Orthorhombic CuSbSe from first principles

The starting structure is a guess, made by putting other elements into another crystal's structure, and relaxing or resizing it with learned potentials.

Method
r2SCAN: meta-GGA DFT (our DFT code), gave the structure
PBEsol: plane-wave DFT (our DFT code), relaxed for itself
PBEsol+U: plane-wave DFT (VASP; U = 7 eV on Cu d), at the r2SCAN geometry

Computing times, on virtual CPUs of a shared AMD EPYC server
Method | k-points | One run
r2SCAN (our DFT code) | 2×6×4 | 64 s on 1 CPU
PBEsol (our DFT code) | 2×6×4 | 38 s on 1 CPU
PBEsol+U (VASP) | 2×6×4 | not given
r2SCAN+SOC (our DFT code) | 2×6×4 | 91 s on 2 CPUs
HSE06 (our DFT code) | 2×5×3 | 72 s on 2 CPUs
HISS (our DFT code) | 2×5×3 | 2 min on 2 CPUs
One run is the wall time to compute the 12-atom cell from scratch, at fixed geometry with those k-points, plus any analysis of its bands, orbitals and charges, which differs between methods. Semilocal runs correct the energies, forces and stresses of HSE06 (our DFT code) and HISS (our DFT code) for a coarse k-mesh, and a single run's time leaves them out.

Spin-orbit coupling is left out of the properties listed below, though the crystal holds Sb. For the thermal conductivity, force constants were fitted to randomly displaced supercells, with k-meshes of their own, for the phonons' Boltzmann equation with three-phonon, four-phonon and isotope scattering. The crystal is perfect, ordered and at its 0 K volume, and conduction and scattering by electrons are left out. With r2SCAN or PBEsol, half of about 90 measured crystals came within a fifth and nine in ten within a factor of 2, not counting the softest and most anharmonic, for which no value is given. Where a gap was too narrow for Born charges, long-range dipole forces are left out, which in tests changed a value by up to about 10%.

Structure
The crystal is orthorhombic, Pnma (No. 62), with a = 12.348 Å, b = 4.127 Å, c = 5.845 Å. Its sites are Cu 4c (0.1803, 1/4, 0.062); Se 4c (0.3223, 1/4, 0.344); Sb 4c (0.0169, 1/4, 0.334).

Properties
Band gap (eV): r2SCAN gives 0.00, PBEsol gives 0.00, PBEsol+U gives 0.10
Formation energy (eV/atom): r2SCAN gives −0.162, PBEsol gives −0.082
Volume per atom (Å³): r2SCAN gives 24.82, PBEsol gives 24.19
Mean lattice thermal conductivity at 300 K (W/(m K)): r2SCAN gives 5.70

It has no band gap in r2SCAN. Local-orbital BLYP in the program SIESTA disagrees on the volume per atom, giving 27.62 Å³. MS1 in the program VASP has no result, as its relaxation didn't settle in 14 steps.

Stability
At 0 K, r2SCAN finds no imaginary vibration at the zone centre.